Relaxed structures: Fm-3m LaSb(100) on Fm-3m Cu(100)

5 cells of LaSb(100) on 17 of Cu(100), with [031] along [03-5]; the film is strained by +0.7% and +0.7% in the plane and +0.1% along its normal. The learned potential PET-MAD placed the film on the substrate, for up to three pairs of terminations. DFT then relaxed up to 6 Å on each side of the interface, with the rest of the substrate held and the rest of the film rigid, and the same atoms of each slab alone.

The interface (119 Cu, 20 La and 20 Sb atoms), relaxed in r2SCAN+rVV10:
159
Lattice="2.5239 10.0957 0 -10.0957 2.5239 0 0 0 35.84" pbc="T T F"
Cu -7.572 2.523 6.537
Cu -5.048 2.523 6.537
Cu -2.524 2.523 6.537
Cu 0 2.523 6.537
Cu -7.572 5.047 6.537
Cu -5.048 5.047 6.537
Cu -2.524 5.047 6.537
Cu 0 5.047 6.537
Cu -7.572 7.571 6.537
Cu -5.048 7.571 6.537
Cu -2.524 7.571 6.537
Cu 0 7.571 6.537
Cu -7.572 10.095 6.537
Cu -5.048 10.095 6.537
Cu -2.524 10.095 6.537
Cu 0 10.095 6.537
Cu 2.524 10.094 6.537
Cu -3.787 1.261 8.255
Cu -1.263 1.261 8.255
Cu -8.834 3.785 8.255
Cu -6.311 3.785 8.255
Cu -3.787 3.785 8.255
Cu -1.263 3.785 8.255
Cu -8.834 6.308 8.255
Cu -6.311 6.308 8.255
Cu -3.787 6.308 8.255
Cu -1.263 6.308 8.255
Cu 1.261 6.308 8.255
Cu -6.311 8.832 8.255
Cu -3.787 8.832 8.255
Cu -1.263 8.832 8.255
Cu 1.261 8.832 8.255
Cu -6.311 11.356 8.255
Cu -3.787 11.356 8.255
Cu 0.001 0.001 10.033
Cu -7.571 2.525 10.033
Cu -5.047 2.525 10.033
Cu -2.523 2.525 10.033
Cu 0.001 2.525 10.033
Cu -7.571 5.049 10.033
Cu -5.047 5.049 10.033
Cu -2.523 5.049 10.033
Cu 0.001 5.049 10.033
Cu -7.571 7.573 10.033
Cu -5.047 7.573 10.033
Cu -2.523 7.573 10.033
Cu 0.001 7.573 10.033
Cu -7.571 10.097 10.033
Cu -5.047 10.097 10.033
Cu -2.523 10.097 10.033
Cu 0.001 10.097 10.033
Cu -3.786 1.262 11.787
Cu -1.262 1.262 11.787
Cu -8.834 3.786 11.787
Cu -6.31 3.786 11.787
Cu -3.786 3.786 11.787
Cu -1.262 3.786 11.787
Cu -8.834 6.31 11.787
Cu -6.31 6.31 11.787
Cu -3.786 6.31 11.787
Cu -1.262 6.31 11.787
Cu 1.262 6.31 11.787
Cu -6.31 8.834 11.787
Cu -3.786 8.834 11.787
Cu -1.262 8.834 11.787
Cu 1.262 8.834 11.787
Cu -6.31 11.358 11.787
Cu -3.786 11.358 11.787
Cu -10.071 2.524 13.568
Cu -7.573 2.522 13.58
Cu -5.044 2.527 13.578
Cu -2.545 2.526 13.57
Cu 0.004 2.549 13.57
Cu -2.539 5.035 13.575
Cu 0.005 5.046 13.58
Cu -7.583 5.064 13.577
Cu -5.049 5.054 13.582
Cu -7.567 7.573 13.584
Cu -5.048 7.571 13.606
Cu -2.531 7.57 13.579
Cu 0 7.574 13.579
Cu -7.558 10.106 13.575
Cu -5.046 10.089 13.58
Cu -2.513 10.082 13.573
Cu 0.001 10.075 13.568
Cu -1.257 1.264 15.279
Cu -6.307 3.817 15.335
Cu -1.295 6.309 15.328
Cu 1.295 6.31 15.342
Cu -3.782 11.322 15.334
Cu -3.781 1.225 15.359
Cu -8.837 3.83 15.361
Cu -3.803 3.774 15.426
Cu -1.298 3.785 15.361
Cu -8.844 6.331 15.438
Cu -6.366 6.31 15.393
Cu -3.788 6.251 15.392
Cu -3.729 8.829 15.39
Cu -1.252 8.823 15.412
Cu 1.306 8.841 15.359
Cu -6.307 8.888 15.39
Cu -6.296 11.365 15.421
Cu -5.045 7.569 16.948
Cu -7.542 2.576 17.034
Cu 0.053 7.553 17.034
Cu 0.015 0.067 17.137
Cu -5.079 2.458 17.061
Cu -2.529 2.458 17.124
Cu -0.063 2.54 17.138
Cu -0.068 5.09 17.065
Cu 0.07 10.092 17.125
Cu -2.576 4.963 17.215
Cu -7.652 5.087 17.224
Cu -2.496 7.484 17.247
Cu -2.432 10.042 17.215
Cu -4.955 10.112 17.247
Cu -7.529 10.185 17.222
Cu -5.132 5.025 17.256
Cu -7.585 7.663 17.256
Sb -1.206 1.267 19.346
Sb -6.689 4.771 19.605
Sb -2.156 5.862 19.595
Sb -7.768 9.28 19.62
Sb -3.269 10.382 19.617
La -3.953 3.061 19.722
La 0.61 4.02 19.723
La -4.967 7.572 19.687
La -0.452 8.598 19.716
La -6.006 12.095 19.716
La -1.186 1.265 22.858
Sb -3.949 3.03 22.913
Sb 0.579 4.028 22.914
La -6.732 4.797 22.88
La -2.191 5.814 22.878
Sb -4.968 7.573 22.905
Sb -0.424 8.596 22.91
La -7.747 9.336 22.882
La -3.21 10.353 22.881
Sb -5.994 12.122 22.91
Sb -1.189 1.264 26.123
Sb -6.742 4.797 26.123
Sb -2.199 5.807 26.123
Sb -7.752 9.34 26.123
Sb -3.209 10.35 26.123
La -3.955 3.033 26.156
La 0.588 4.043 26.156
La -4.965 7.576 26.156
La -0.422 8.586 26.156
La -5.975 12.119 26.156
La -1.187 1.268 29.277
La -6.739 4.802 29.277
La -2.196 5.812 29.277
La -7.749 9.345 29.277
La -3.206 10.355 29.277
Sb -3.965 3.031 29.438
Sb 0.578 4.041 29.438
Sb -4.975 7.575 29.438
Sb -0.431 8.584 29.438
Sb -5.984 12.118 29.438

The strained slab of Fm-3m LaSb(100) alone (20 La and 20 Sb atoms), relaxed in r2SCAN+rVV10:
40
Lattice="2.5239 10.0957 0 -10.0957 2.5239 0 0 0 23.04" pbc="T T F"
Sb -1.176 1.272 6.595
Sb -6.729 4.806 6.595
Sb -2.186 5.815 6.595
Sb -7.738 9.349 6.595
Sb -3.195 10.358 6.595
La -3.952 3.04 6.728
La 0.592 4.05 6.728
La -4.961 7.583 6.727
La -0.418 8.593 6.728
La -5.971 12.126 6.728
La -1.173 1.27 9.866
Sb -3.95 3.037 9.907
Sb 0.593 4.047 9.907
La -6.726 4.804 9.866
La -2.182 5.813 9.866
Sb -4.959 7.58 9.907
Sb -0.416 8.59 9.907
La -7.735 9.347 9.866
La -3.192 10.356 9.866
Sb -5.969 12.123 9.907
Sb -1.175 1.263 13.131
Sb -6.727 4.797 13.131
Sb -2.184 5.806 13.131
Sb -7.737 9.34 13.131
Sb -3.194 10.349 13.131
La -3.941 3.033 13.165
La 0.602 4.042 13.165
La -4.95 7.576 13.165
La -0.407 8.585 13.165
La -5.96 12.119 13.165
La -1.172 1.268 16.285
La -6.724 4.802 16.285
La -2.181 5.811 16.285
La -7.734 9.345 16.285
La -3.191 10.354 16.285
Sb -3.95 3.031 16.446
Sb 0.593 4.04 16.446
Sb -4.96 7.574 16.446
Sb -0.416 8.584 16.446
Sb -5.969 12.117 16.446
